Relaxed structures: P6/mmm BaAg5(0001) on I4/mmm VNi3(112)

3 cells of BaAg5(0001) on 4 of VNi3(112), with [01-10] along [1-10]; the film is strained by −1.0% and −2.3% in the plane and +1.7% along its normal. The learned potential PET-MAD placed the film on the substrate, for up to three pairs of terminations. DFT then relaxed up to 6 Å on each side of the interface, with the rest of the substrate held and the rest of the film rigid, and the same atoms of each slab alone.

The interface (45 Ag, 9 Ba, 72 Ni and 24 V atoms), relaxed in r2SCAN+rVV10:
150
Lattice="0 9.8542 0 -8.6499 -4.9271 0 0 0 38.4" pbc="T T F"
Ni -4.854 -1.213 7.242
Ni -7.011 0 7.217
Ni -2.686 0 7.217
Ni -4.854 1.215 7.241
Ni -0.529 1.215 7.241
Ni -4.854 3.714 7.242
Ni -0.528 3.714 7.242
Ni -7.011 4.927 7.217
Ni -2.686 4.927 7.217
Ni -4.854 6.142 7.241
Ni -0.529 6.142 7.241
Ni -0.528 8.641 7.242
V -6.992 -2.463 7.301
V -6.992 2.464 7.301
V -2.667 2.464 7.301
V -2.667 7.391 7.301
Ni -7.754 -3.69 9.246
Ni -5.59 -2.464 9.218
Ni -7.754 -1.24 9.247
Ni -3.429 -1.24 9.247
V -5.609 0 9.187
V -1.284 0 9.187
Ni -7.754 1.237 9.246
Ni -3.429 1.237 9.246
Ni -5.59 2.464 9.218
Ni -1.265 2.463 9.218
Ni -7.754 3.687 9.247
Ni -3.429 3.687 9.247
V -5.609 4.927 9.187
V -1.284 4.927 9.187
Ni -3.429 6.164 9.246
Ni -1.265 7.391 9.218
Ni -6.351 -1.232 11.244
Ni -6.351 1.23 11.244
Ni -2.026 1.23 11.244
Ni -6.351 3.695 11.244
Ni -2.026 3.695 11.244
Ni -6.351 6.157 11.244
Ni -2.026 6.157 11.244
Ni -2.026 8.622 11.244
V -8.514 -2.464 11.264
Ni -8.521 0.001 11.251
Ni -4.196 0.001 11.251
V -8.514 2.463 11.264
V -4.189 2.463 11.264
Ni -8.521 4.928 11.251
Ni -4.196 4.928 11.251
V -4.189 7.39 11.264
V -7.122 -0.008 13.244
V -2.809 0.011 13.239
V -7.122 4.937 13.243
V -2.809 4.918 13.24
Ni -0.633 6.155 13.246
Ni -2.797 7.391 13.239
Ni -0.633 8.625 13.244
Ni -7.114 -2.464 13.272
Ni -4.97 -1.236 13.267
Ni -4.963 1.233 13.287
Ni -0.63 1.239 13.272
Ni -7.113 2.463 13.255
Ni -2.791 2.463 13.279
Ni -4.963 3.691 13.285
Ni -0.629 3.686 13.27
Ni -4.97 6.162 13.268
Ni -3.556 -1.222 15.243
Ni -7.861 1.218 15.242
Ni -7.862 3.711 15.242
Ni -3.556 6.15 15.241
Ni -7.882 -3.686 15.306
Ni -7.883 -1.24 15.307
Ni -5.723 -0.01 15.309
Ni -1.399 0.007 15.252
Ni -3.574 1.242 15.31
Ni -3.574 3.684 15.31
Ni -5.721 4.938 15.308
Ni -1.4 4.92 15.253
V -1.382 7.391 15.263
V -5.705 -2.463 15.389
V -5.709 2.463 15.392
V -1.367 2.463 15.393
V -4.311 -0.031 17.249
V -0.046 0.007 17.194
Ni -8.644 2.463 17.172
V -0.045 4.918 17.195
V -4.315 4.951 17.247
Ni -2.119 6.186 17.208
Ni -2.119 8.596 17.212
Ni -6.512 1.228 17.313
Ni -2.157 1.215 17.297
Ni -6.515 3.7 17.309
Ni -2.157 3.712 17.292
Ni -4.263 7.39 17.271
Ni -8.63 -2.461 17.434
Ni -6.454 -1.222 17.36
Ni -4.35 2.467 17.424
Ni -6.453 6.15 17.362
Ag -7.982 -4.021 19.621
Ag -7.97 -0.881 19.625
Ag -2.527 -0.597 19.598
Ag -5.307 0.922 19.619
Ag -5.313 4.029 19.615
Ag -2.522 5.56 19.6
Ba -8.3 2.475 19.93
Ba -5.194 -2.456 20.079
Ba -2.302 2.482 20.051
Ag -8.117 -2.448 22.041
Ag -6.726 0.043 22.015
Ag -3.845 0.039 22.014
Ag -0.936 0.011 21.972
Ag -5.319 2.478 22.023
Ag -6.729 4.912 22.011
Ag -3.846 4.914 22.012
Ag -0.936 4.948 21.97
Ag -2.389 7.405 21.972
Ag -8.165 -4.101 24.314
Ag -8.185 -0.792 24.314
Ag -2.408 -0.802 24.295
Ag -5.262 0.825 24.32
Ba -8.161 2.479 24.339
Ag -5.287 4.132 24.32
Ag -2.38 5.763 24.295
Ba -5.281 -2.444 24.392
Ba -2.403 2.482 24.388
Ag -8.162 -2.448 26.626
Ag -6.723 0.017 26.626
Ag -3.837 0.019 26.626
Ag -0.956 0.017 26.626
Ag -5.279 2.479 26.626
Ag -6.72 4.946 26.626
Ag -3.839 4.944 26.626
Ag -0.954 4.946 26.626
Ag -2.396 7.406 26.626
Ag -8.158 -4.078 28.91
Ag -8.164 -0.809 28.909
Ag -2.397 -0.809 28.909
Ag -5.275 0.849 28.91
Ag -5.28 4.118 28.909
Ag -2.391 5.776 28.91
Ba -5.278 -2.446 29.063
Ba -8.162 2.481 29.063
Ba -2.395 2.481 29.063
Ag -8.169 -2.444 31.207
Ag -6.727 0.018 31.194
Ag -3.843 0.02 31.196
Ag -0.96 0.018 31.194
Ag -5.285 2.483 31.207
Ag -6.726 4.947 31.196
Ag -3.843 4.945 31.194
Ag -0.959 4.947 31.196
Ag -2.402 7.41 31.207

The strained slab of P6/mmm BaAg5(0001) alone (45 Ag and 9 Ba atoms), relaxed in r2SCAN+rVV10:
54
Lattice="0 9.8542 0 -8.6499 -4.9271 0 0 0 25.6" pbc="T T F"
Ba -5.281 -2.445 6.793
Ba -8.164 2.483 6.798
Ba -2.398 2.484 6.793
Ag -2.408 5.797 7.25
Ag -8.175 -4.058 7.25
Ag -8.154 -0.834 7.252
Ag -2.389 -0.831 7.25
Ag -5.288 0.868 7.251
Ag -5.271 4.096 7.251
Ag -8.165 -2.447 9.535
Ag -6.722 0.017 9.519
Ag -3.839 0.017 9.524
Ag -0.956 0.017 9.519
Ag -5.281 2.481 9.535
Ag -6.723 4.944 9.523
Ag -3.839 4.944 9.519
Ag -0.957 4.944 9.523
Ag -2.397 7.408 9.534
Ag -8.168 -4.085 11.826
Ba -5.281 -2.447 11.769
Ag -8.161 -0.811 11.826
Ag -2.394 -0.811 11.826
Ag -5.285 0.842 11.826
Ba -8.165 2.48 11.769
Ba -2.397 2.48 11.769
Ag -5.278 4.117 11.826
Ag -2.402 5.77 11.826
Ag -8.163 -2.45 14.138
Ag -6.724 0.015 14.138
Ag -3.838 0.017 14.138
Ag -0.957 0.015 14.138
Ag -5.28 2.477 14.138
Ag -6.721 4.944 14.138
Ag -3.84 4.942 14.138
Ag -0.955 4.944 14.138
Ag -2.397 7.405 14.138
Ag -8.159 -4.08 16.422
Ag -8.165 -0.811 16.421
Ag -2.398 -0.811 16.421
Ag -5.276 0.847 16.422
Ag -5.282 4.116 16.421
Ag -2.392 5.774 16.422
Ba -5.279 -2.448 16.575
Ba -8.163 2.48 16.575
Ba -2.396 2.479 16.575
Ag -8.17 -2.446 18.719
Ag -6.728 0.017 18.706
Ag -3.844 0.018 18.708
Ag -0.961 0.017 18.706
Ag -5.287 2.481 18.719
Ag -6.727 4.945 18.708
Ag -3.845 4.944 18.706
Ag -0.961 4.945 18.708
Ag -2.403 7.408 18.719

The interface (45 Ag, 9 Ba, 72 Ni and 24 V atoms), relaxed in r2SCAN+rVV10:
150
Lattice="0 9.8542 0 -8.6499 -4.9271 0 0 0 38.4" pbc="T T F"
Ni -7.011 0 7.127
Ni -2.686 0 7.127
Ni -7.011 4.927 7.127
Ni -2.686 4.927 7.127
V -6.992 -2.463 7.211
Ni -4.854 -1.213 7.152
Ni -4.854 1.215 7.15
Ni -0.529 1.215 7.15
V -6.992 2.464 7.211
V -2.667 2.464 7.211
Ni -4.854 3.714 7.152
Ni -0.528 3.714 7.152
Ni -4.854 6.142 7.15
Ni -0.529 6.142 7.15
V -2.667 7.391 7.211
Ni -0.528 8.641 7.152
Ni -5.59 -2.464 9.127
V -5.609 0 9.096
V -1.284 0 9.096
Ni -5.59 2.464 9.127
Ni -1.265 2.463 9.127
V -5.609 4.927 9.096
V -1.284 4.927 9.096
Ni -1.265 7.391 9.127
Ni -7.754 -3.69 9.156
Ni -7.754 -1.24 9.156
Ni -3.429 -1.24 9.156
Ni -7.754 1.237 9.156
Ni -3.429 1.237 9.156
Ni -7.754 3.687 9.156
Ni -3.429 3.687 9.156
Ni -3.429 6.164 9.156
V -8.514 -2.464 11.174
Ni -6.351 -1.232 11.153
Ni -8.521 0.001 11.16
Ni -4.196 0.001 11.16
Ni -6.351 1.23 11.153
Ni -2.026 1.23 11.153
V -8.514 2.463 11.174
V -4.189 2.463 11.174
Ni -6.351 3.695 11.153
Ni -2.026 3.695 11.153
Ni -8.521 4.928 11.16
Ni -4.196 4.928 11.16
Ni -6.351 6.157 11.153
Ni -2.026 6.157 11.153
V -4.189 7.39 11.174
Ni -2.026 8.622 11.153
V -7.121 4.924 13.15
V -2.799 4.927 13.146
Ni -7.111 -2.466 13.173
Ni -4.965 -1.231 13.18
V -7.12 0 13.165
V -2.803 0.006 13.15
Ni -4.962 1.231 13.202
Ni -0.631 1.229 13.168
Ni -7.11 2.461 13.19
Ni -2.787 2.461 13.174
Ni -4.959 3.683 13.176
Ni -0.628 3.687 13.179
Ni -4.957 6.161 13.181
Ni -0.622 6.157 13.177
Ni -2.787 7.39 13.164
Ni -0.628 8.616 13.177
Ni -7.883 -3.704 15.173
Ni -7.871 -1.242 15.207
Ni -3.567 -1.23 15.166
Ni -1.391 0.004 15.185
Ni -7.866 1.227 15.222
Ni -3.548 1.238 15.208
V -1.35 2.438 15.245
Ni -7.878 3.694 15.21
Ni -3.558 3.699 15.174
Ni -5.713 4.907 15.192
Ni -1.387 4.936 15.178
Ni -3.549 6.162 15.189
V -1.355 7.369 15.23
V -5.677 -2.453 15.256
Ni -5.727 0.008 15.257
V -5.693 2.452 15.313
V -4.286 -0.017 17.149
V -0.028 0.025 17.131
Ni -2.104 3.651 17.089
V -4.297 4.943 17.119
V -0.017 4.913 17.137
Ni -6.448 6.171 17.098
Ni -2.14 8.588 17.082
Ni -8.629 2.47 17.244
Ni -6.463 3.717 17.242
Ni -2.147 6.146 17.212
Ni -8.615 -2.499 17.28
Ni -6.464 -1.248 17.251
Ni -6.436 1.248 17.319
Ni -2.113 1.214 17.252
Ni -4.281 2.512 17.257
Ni -4.288 7.381 17.277
Ag -6.501 -3.59 19.548
Ag -7.913 -1.096 19.514
Ag -5.092 -1.14 19.514
Ag -2.177 -1.09 19.533
Ag -3.635 1.334 19.504
Ag -7.915 3.736 19.503
Ag -5.1 3.723 19.501
Ag -2.212 3.864 19.541
Ag -0.747 6.277 19.489
Ba -0.752 1.35 21.337
Ba -3.622 6.275 21.434
Ba -6.51 1.317 21.528
Ag -3.626 -0.297 21.831
Ag -3.642 2.987 21.838
Ag -6.508 4.625 21.833
Ag -0.736 4.632 21.829
Ag -0.732 7.923 21.835
Ag -6.522 -1.971 21.86
Ag -6.52 -3.596 24.127
Ag -7.958 -1.128 24.122
Ag -5.066 -1.131 24.117
Ag -2.187 -1.127 24.114
Ag -3.629 1.336 24.113
Ag -7.951 3.803 24.113
Ag -5.067 3.808 24.127
Ag -2.187 3.806 24.105
Ag -0.744 6.265 24.117
Ag -6.511 -1.961 26.426
Ag -3.628 -0.315 26.426
Ba -6.511 1.326 26.426
Ba -0.745 1.326 26.426
Ag -3.628 2.967 26.426
Ag -6.511 4.612 26.426
Ag -0.745 4.612 26.426
Ba -3.628 6.253 26.426
Ag -0.745 7.894 26.426
Ag -6.507 -3.601 28.715
Ag -7.945 -1.131 28.729
Ag -5.067 -1.135 28.736
Ag -2.179 -1.131 28.729
Ag -3.624 1.326 28.715
Ag -7.95 3.792 28.736
Ag -5.062 3.796 28.729
Ag -2.184 3.792 28.736
Ag -0.741 6.253 28.715
Ag -6.521 -1.99 31.021
Ag -3.624 -0.27 31.024
Ag -3.638 2.938 31.021
Ag -6.508 4.657 31.024
Ag -0.741 4.657 31.024
Ag -0.754 7.865 31.021
Ba -6.514 1.332 31.358
Ba -0.747 1.332 31.358
Ba -3.63 6.259 31.358

The strained slab of P6/mmm BaAg5(0001) alone (45 Ag and 9 Ba atoms), relaxed in r2SCAN+rVV10:
54
Lattice="0 9.8542 0 -8.6499 -4.9271 0 0 0 25.6" pbc="T T F"
Ag -6.515 -3.651 6.895
Ag -7.957 -1.187 6.903
Ag -5.074 -1.187 6.906
Ag -2.19 -1.188 6.903
Ag -3.632 1.276 6.895
Ag -7.957 3.74 6.906
Ag -5.073 3.74 6.903
Ag -2.19 3.74 6.906
Ag -0.748 6.203 6.895
Ba -6.515 1.276 8.951
Ba -0.748 1.276 8.951
Ba -3.631 6.204 8.951
Ag -6.519 -2.014 9.184
Ag -3.628 -0.361 9.184
Ag -3.636 2.913 9.184
Ag -6.511 4.566 9.184
Ag -0.744 4.566 9.184
Ag -0.752 7.84 9.184
Ag -6.513 -3.651 11.461
Ag -7.955 -1.188 11.454
Ag -5.072 -1.188 11.456
Ag -2.188 -1.188 11.454
Ag -3.63 1.276 11.461
Ag -7.955 3.739 11.456
Ag -5.072 3.739 11.454
Ag -2.188 3.739 11.456
Ag -0.747 6.203 11.461
Ag -6.512 -2.011 13.776
Ag -3.629 -0.366 13.776
Ba -6.512 1.275 13.776
Ba -0.745 1.275 13.776
Ag -3.629 2.916 13.776
Ag -6.512 4.561 13.776
Ag -0.745 4.561 13.776
Ba -3.628 6.202 13.776
Ag -0.745 7.843 13.776
Ag -6.508 -3.652 16.065
Ag -7.946 -1.182 16.079
Ag -5.067 -1.185 16.086
Ag -2.179 -1.182 16.079
Ag -3.624 1.275 16.065
Ag -7.951 3.742 16.086
Ag -5.062 3.745 16.079
Ag -2.184 3.742 16.086
Ag -0.741 6.202 16.065
Ag -6.521 -2.04 18.371
Ag -3.625 -0.32 18.374
Ag -3.638 2.887 18.371
Ag -6.508 4.607 18.374
Ag -0.742 4.607 18.374
Ag -0.755 7.814 18.371
Ba -6.514 1.282 18.708
Ba -0.748 1.282 18.708
Ba -3.631 6.209 18.708
